Relaxed surfaces of CaLaSiO3N (Pnma)

Miller indices refer to the conventional cell with roughly a = 11.6 Å, b = 6.8 Å, c = 5.2 Å. A slab's termination, or an adsorbate's site, needn't be the most stable one. Unless it was free, the lattice is the bulk crystal's, which may come from another functional.

A (121) slab (16 Ca, 16 La, 16 N, 48 O and 16 Si atoms), relaxed in r2SCAN:
112
Lattice="12.3836 0 0 4.2203 12.1252 0 0 0 26.3669" pbc="T T F"
O 3.612 4.427 7.914
O 7.999 0.611 8.137
N 3.957 1.607 8.4
O 10.413 2.141 8.428
La 5.42 5.628 8.535
N 12.587 8.66 8.484
La 7.744 11.528 8.547
O 9.549 10.263 8.613
O 6.564 9.312 8.706
Ca 12.558 2.305 9.045
Si 3.607 3.159 8.952
Si 12.065 7.201 8.951
Ca 8.602 8.24 9.028
Ca 14.807 8.272 8.955
Si 9.108 1.386 9.07
Ca 6.224 1.818 9.062
O 13.099 5.998 9.12
O 3.937 10.044 9.053
O 10.534 6.864 9.318
La 11.72 10.661 9.338
N 4.563 7.438 9.434
Si 5.173 9.043 9.511
La 9.626 4.378 9.663
O 7.624 6.013 9.652
N 8.252 2.638 9.923
O 2.242 3.15 9.898
O 4.951 3.702 9.914
O 9.503 0.15 10.162
O 6.335 0.255 10.8
O 11.628 3.643 10.799
N 12.507 1.081 10.949
O 7.893 11.704 10.924
O 5.323 9.46 11.141
La 15.694 11.159 11.102
La 13.692 5.009 11.252
Si 7.785 6.508 11.259
N 8.299 8.111 11.3
O 14.638 8.7 11.309
Si 5.006 0.208 11.744
Ca 2.321 1.429 11.69
O 12.035 9.486 11.705
Ca 8.351 1.327 11.843
O 9.062 5.534 11.784
Ca 4.293 7.419 11.821
Si 11.903 2.367 11.875
Ca 10.479 7.561 11.869
O 6.424 6.18 12.12
N 12.687 6.863 12.192
Si 13.264 8.454 12.181
La 5.439 3.776 12.332
N 4.56 1.688 12.411
La 7.322 9.836 12.463
O 3.382 5.272 12.576
O 10.547 2.118 12.754
O 13.154 3.017 12.787
O 9.382 11.193 12.959
O 7.499 2.991 13.408
O 16.111 11.167 13.579
O 6.334 12.065 13.613
O 13.5 8.911 13.791
La 9.559 4.348 13.904
N 8.101 0.371 13.956
La 11.442 10.408 14.035
Si 3.617 5.73 14.186
N 4.194 7.321 14.175
O 10.457 8.003 14.247
Ca 4.31 0.732 14.523
Ca 6.402 6.623 14.498
Ca 12.589 6.765 14.546
Si 4.978 11.817 14.492
Si 7.655 1.851 14.623
O 7.819 8.65 14.583
Ca 10.34 0.63 14.677
O 4.846 4.697 14.661
O 2.244 5.484 15.058
N 8.582 6.073 15.067
Si 9.096 7.676 15.108
La 15.572 9.174 15.115
O 11.558 4.724 15.226
La 1.187 3.025 15.265
N 12.538 0.977 15.418
O 8.988 2.479 15.443
O 6.326 1.804 15.567
O 5.253 10.54 15.568
O 3.158 1.909 16.205
N 8.63 11.546 16.444
O 11.931 10.482 16.453
O 14.639 11.034 16.469
O 9.257 8.17 16.715
La 7.256 9.806 16.704
Si 11.709 5.141 16.856
N 12.318 6.746 16.933
La 5.162 3.522 17.029
O 6.347 7.32 17.049
O 3.782 8.186 17.247
Ca 6.437 0.24 17.305
Si 3.553 0.672 17.297
O 12.944 4.14 17.314
Ca 8.279 5.944 17.338
Ca 4.323 11.879 17.322
Ca 2.074 5.912 17.412
Si 4.816 6.983 17.416
Si 13.274 11.025 17.414
O 10.318 4.872 17.661
La 9.138 2.656 17.82
O 7.333 3.92 17.754
La 11.461 8.555 17.832
N 4.294 5.524 17.883
O 6.468 12.042 17.939
N 8.704 0.452 17.967
O 4.662 1.447 18.23
O 13.269 9.757 18.453

A (100) slab (4 Ca, 4 La, 4 N, 12 O and 4 Si atoms), relaxed in r2SCAN:
28
Lattice="5.1119 0 0 0 6.9878 0 0 0 26.5233" pbc="T T F"
La 4.845 1.747 8.234
O 4.15 3.883 8.624
O 4.15 6.599 8.624
Si 4.694 5.241 9.44
O 1.19 5.241 9.592
N 1.163 1.747 9.789
Ca 2.528 3.567 10.345
Ca 2.528 6.915 10.345
N 3.948 5.241 10.982
O 3.93 1.747 11.223
Si 0.442 1.747 11.35
O 1.053 0.462 12.21
O 1.053 3.032 12.21
La 0.107 5.241 12.784
La 2.663 1.747 13.739
O 3.609 3.956 14.313
O 3.609 6.526 14.313
Si 2.998 5.241 15.174
O 1.374 5.241 15.3
N 1.392 1.747 15.541
Ca 5.084 0.073 16.179
Ca 5.084 3.421 16.179
N 3.719 5.241 16.735
O 3.746 1.747 16.931
Si 2.138 1.747 17.083
O 1.594 0.389 17.9
O 1.594 3.105 17.9
La 2.289 5.241 18.29

A (010) slab (8 Ca, 8 La, 8 N, 24 O and 8 Si atoms), relaxed in r2SCAN:
56
Lattice="5.1119 0 0 0 11.7771 0 0 0 29.6156" pbc="T T F"
Ca 2.471 5.562 7.884
O 1.082 3.884 8.233
O 1.838 9.423 8.574
O 3.832 4.679 9.405
N 1.009 6.319 9.354
Si 0.362 4.753 9.469
N 1.628 0.369 9.567
La 2.491 2.33 9.648
La 5.105 8.522 9.616
Si 2.216 10.569 9.694
O 3.811 10.461 9.994
O 0.972 3.961 10.821
O 1.39 9.871 11.046
Ca 2.502 5.891 11.273
Ca 0.001 11.766 11.293
O 4.058 7.724 11.717
O 3.579 1.9 11.788
N 3.984 5.332 12.996
O 1.225 6.909 12.989
Si 4.697 6.865 13.012
Si 2.955 1.025 13.092
O 1.319 1.115 13.082
La 0.04 3.385 13.069
La 2.553 9.296 13.075
N 3.642 11.271 13.118
O 4.096 7.739 14.323
O 3.598 1.91 14.378
Ca 0.01 0.018 14.829
Ca 2.566 5.871 14.786
O 1.042 3.978 15.237
O 1.54 9.926 15.292
La 2.596 2.504 16.547
O 3.875 4.773 16.534
Si 0.399 4.863 16.523
N 1.086 6.395 16.498
La 5.108 8.369 16.54
N 1.428 0.556 16.62
Si 2.141 10.8 16.603
O 3.78 10.757 16.627
O 1.023 3.988 17.827
O 1.502 9.941 17.899
Ca 2.557 5.899 18.322
Ca 5.058 11.774 18.342
O 3.945 7.794 18.57
O 3.528 1.928 18.795
O 1.255 7.204 19.621
Si 4.772 7.097 19.922
La 5.047 3.559 19.968
N 4.184 5.519 20.048
La 2.549 9.144 19.999
Si 2.918 1.136 20.147
O 1.276 1.209 20.211
N 3.565 11.347 20.262
O 4.394 8.243 21.042
O 3.638 2.004 21.382
Ca 5.027 0.326 21.732

A (011) slab (12 Ca, 12 La, 12 N, 36 O and 12 Si atoms), relaxed in r2SCAN with the first 34 atoms held:
84
Lattice="8.658 0 0 0 11.7771 0 0 0 28.0173" pbc="T T F"
Ca 0 0 11.946
O 2.189 1.085 11.912
O 6.518 4.804 11.912
Ca 4.329 5.889 11.946
O 2.14 6.973 11.98
O 6.469 10.692 11.98
La 5.77 2.497 12.934
La 1.441 3.391 12.934
O 8.407 7.778 13.054
O 4.078 9.888 13.054
Si 1.173 6.905 13.301
Si 5.502 10.76 13.301
O 8.129 1.889 13.434
O 3.8 3.999 13.434
N 5.101 0.528 13.849
N 0.772 5.36 13.849
Ca 2.82 0 14.009
Ca 7.149 5.889 14.009
N 4.868 6.417 14.168
N 0.539 11.249 14.168
O 1.84 7.778 14.584
O 6.169 9.888 14.584
Si 0.138 1.017 14.716
Si 4.467 4.872 14.716
O 1.562 1.889 14.963
O 5.891 3.999 14.963
La 4.198 8.386 15.083
La 8.527 9.28 15.083
O 7.829 1.085 16.038
O 3.5 4.804 16.038
Ca 5.64 0 16.072
Ca 1.311 5.889 16.072
O 7.779 6.973 16.106
O 3.45 10.692 16.106
O 4.904 6.345 7.834
O 0.467 11.639 7.921
Ca 6.971 6.132 7.964
La 0.214 2.112 8.787
La 4.433 3.473 8.984
O 2.676 7.589 8.985
O 7.051 10.004 9.004
O 6.8 4.062 9.171
Si 4.053 6.731 9.16
Si 8.365 10.992 9.176
O 2.456 2.111 9.428
N 3.596 5.21 9.874
N 7.811 0.699 9.97
N 7.831 6.409 9.972
N 3.481 11.305 10.008
Ca 5.694 11.605 10.01
Ca 1.438 5.997 10.099
O 4.904 7.614 10.318
O 0.521 10.086 10.359
Si 7.47 4.837 10.545
Si 3.116 1.053 10.555
La 2.837 9.326 10.711
O 4.59 1.903 10.792
O 0.226 3.993 10.764
La 7.196 8.475 10.879
La 2.772 2.587 17.139
O 5.379 7.792 17.225
La 7.131 3.438 17.306
O 1.085 9.881 17.253
Si 6.853 6.942 17.463
Si 2.499 10.726 17.473
O 5.065 1.725 17.699
O 0.789 4.197 17.658
Ca 8.531 0.108 17.918
N 2.138 0.52 18.045
N 6.487 5.416 18.009
Ca 4.275 5.716 18.007
N 2.158 6.588 18.048
N 6.373 11.098 18.143
O 7.513 8 18.589
Si 1.604 5.103 18.842
O 3.169 9.95 18.846
Si 5.916 0.843 18.857
O 7.293 1.7 19.032
O 2.918 4.116 19.013
La 5.536 9.362 19.033
La 1.097 8 19.23
Ca 2.997 0.244 20.054
O 0.844 5.751 20.097
O 5.065 0.457 20.183
